Relaxed surfaces of InSc3Rh4 (Im-3m)

Miller indices refer to the conventional cell with roughly a = 6.4 Å. A slab's termination, or an adsorbate's site, needn't be the most stable one. Unless it was free, the lattice is the bulk crystal's, which may come from another functional.

A (110) slab (3 In, 12 Rh and 9 Sc atoms), relaxed in r2SCAN with the first 8 atoms held:
24
Lattice="5.5401 0 0 -1.8467 5.2232 0 0 0 26.2086" pbc="T T F"
Sc 0 0 11.973
Rh 2.77 0 11.973
Rh -0.923 2.612 11.973
In 1.847 2.612 11.973
Rh 0.923 1.306 14.235
Sc 3.693 1.306 14.235
Sc 0 3.917 14.235
Rh 2.77 3.917 14.235
In 0 0 7.296
Sc 1.847 2.612 7.385
Rh 2.77 0 7.619
Rh -0.923 2.612 7.619
Rh 0.921 1.302 9.701
Sc 3.7 1.301 9.679
Sc -0.006 3.922 9.679
Rh 2.773 3.921 9.701
In 0 0 16.49
Rh 2.77 0 16.522
Rh -0.923 2.612 16.522
Sc 1.847 2.612 16.526
Rh 1.01 1.429 18.648
Rh 2.683 3.794 18.648
Sc 3.864 1.185 18.803
Sc -0.171 4.038 18.803

A (211) slab (4 In, 16 Rh and 12 Sc atoms), relaxed in r2SCAN:
32
Lattice="5.5401 0 0 0 9.0469 0 0 0 25.3464" pbc="T T F"
Sc 5.533 2.14 7.598
Rh 2.877 2.352 7.811
In 3.672 8.927 8.631
Sc 3.827 4.594 8.738
Rh 0.977 4.335 8.819
Rh 0.889 0.099 8.923
Sc 1.726 6.761 9.89
Sc 1.894 2.278 10.148
Rh 4.626 2.276 10.125
Rh 4.557 6.821 10.085
Rh 2.785 4.583 11.345
Sc 5.53 0.023 11.358
In 0.003 4.538 11.385
Rh 2.784 9.042 11.358
Rh 0.935 6.804 12.601
Sc 3.668 6.802 12.599
Rh 0.912 2.28 12.745
Sc 3.719 2.278 12.747
In 1.843 0.014 13.961
Rh 4.602 0.06 14.001
Sc 1.857 4.546 13.989
Rh 4.603 4.518 13.989
Rh 2.761 6.799 15.221
Sc 5.493 6.802 15.198
Rh 2.83 2.297 15.262
Sc 0.121 2.237 15.456
Rh 0.958 4.623 16.424
Rh 0.87 8.859 16.528
Sc 3.56 0.07 16.609
In 3.715 4.404 16.715
Rh 4.51 6.875 17.536
Sc 1.854 6.664 17.748

A (321) slab (6 In, 24 Rh and 18 Sc atoms), relaxed in r2SCAN with the first 16 atoms held:
48
Lattice="5.5401 0 0 -1.8467 13.8194 0 0 0 24.3034" pbc="T T F"
Rh 0.923 3.455 10.869
Sc 3.693 3.455 10.869
Sc 0 10.365 10.869
Rh 2.77 10.365 10.869
Sc 1.847 0.987 11.724
Rh 4.617 0.987 11.724
Rh 0.923 7.897 11.724
In 3.693 7.897 11.724
Sc 1.847 5.429 12.579
Rh 4.617 5.429 12.579
Rh 0.923 12.339 12.579
Sc 3.693 12.339 12.579
In 0 2.961 13.434
Rh 2.77 2.961 13.434
Rh -0.923 9.871 13.434
Sc 1.847 9.871 13.434
Sc 3.626 6.33 7.53
Rh 3.134 13.215 7.627
Sc 0.233 13.308 7.604
Rh 0.872 6.384 7.751
In 1.816 3.857 8.161
Sc 3.636 10.817 8.246
Rh 4.56 4.024 8.461
Rh 0.836 10.848 8.461
Sc -0.065 1.512 9.022
Rh -0.99 8.375 9.098
Rh 2.717 1.483 9.202
Sc 1.794 8.364 9.15
Sc -0.017 5.911 10.044
Rh 2.749 5.914 10.022
Rh -0.889 12.845 10.018
In 1.89 12.836 10.053
Rh 0.886 0.461 14.277
Sc 3.65 0.498 14.275
Sc 0.034 7.417 14.269
Rh 2.827 7.383 14.28
Rh 1.059 4.947 15.088
Rh 2.778 11.858 15.101
Sc 3.841 4.897 15.248
In 0.027 11.792 15.271
Rh 1.049 9.331 15.815
Rh 4.594 2.282 15.922
Sc 1.73 2.526 16.032
Sc 3.723 9.383 16.046
Rh 2.655 0.204 16.6
Rh -0.894 6.989 16.57
In 1.871 6.896 16.846
Sc 3.677 13.712 16.76

A (111) slab (6 In, 24 Rh and 18 Sc atoms), relaxed in r2SCAN with the first 20 atoms held:
48
Lattice="9.0469 0 0 4.5234 7.8348 0 0 0 25.9801" pbc="T T F"
Rh 0 0 11.143
Rh 4.523 0 11.143
Rh 2.262 3.917 11.143
Rh 6.785 3.917 11.143
Sc 2.262 1.306 12.067
Sc 6.785 1.306 12.067
Sc 4.523 5.223 12.067
In 9.047 5.223 12.067
Rh 4.523 2.612 12.99
Rh 9.047 2.612 12.99
Rh 6.785 6.529 12.99
Rh 11.309 6.529 12.99
In 0 0 13.913
Sc 4.523 0 13.913
Sc 2.262 3.917 13.913
Sc 6.785 3.917 13.913
Rh 2.262 1.306 14.837
Rh 6.785 1.306 14.837
Rh 4.523 5.223 14.837
Rh 9.047 5.223 14.837
Rh 9.028 2.716 7.845
Rh 11.209 6.493 7.845
In 4.564 7.812 8.266
Sc 4.554 0.046 8.395
Sc 2.283 3.905 8.379
Sc 6.761 3.868 8.395
Rh 6.79 1.303 9.333
Rh 8.987 5.258 9.269
Rh 2.249 1.269 9.381
Rh 4.549 5.253 9.381
In 4.522 2.612 10.148
Sc 6.771 6.537 10.15
Sc 9.045 2.622 10.253
Sc 11.299 6.525 10.253
In 4.527 2.61 15.705
Sc 6.758 6.545 15.719
Sc 9.053 2.599 15.83
Sc 11.323 6.531 15.83
Rh 6.821 3.882 16.638
Rh 11.301 3.922 16.594
Rh 9.095 7.821 16.638
Rh 9.02 0.015 16.691
Sc 2.368 1.331 17.628
Sc 6.724 1.341 17.607
Sc 4.554 5.119 17.628
In 9.1 5.193 17.654
Rh 6.734 6.558 18.105
Rh 4.6 2.567 18.34
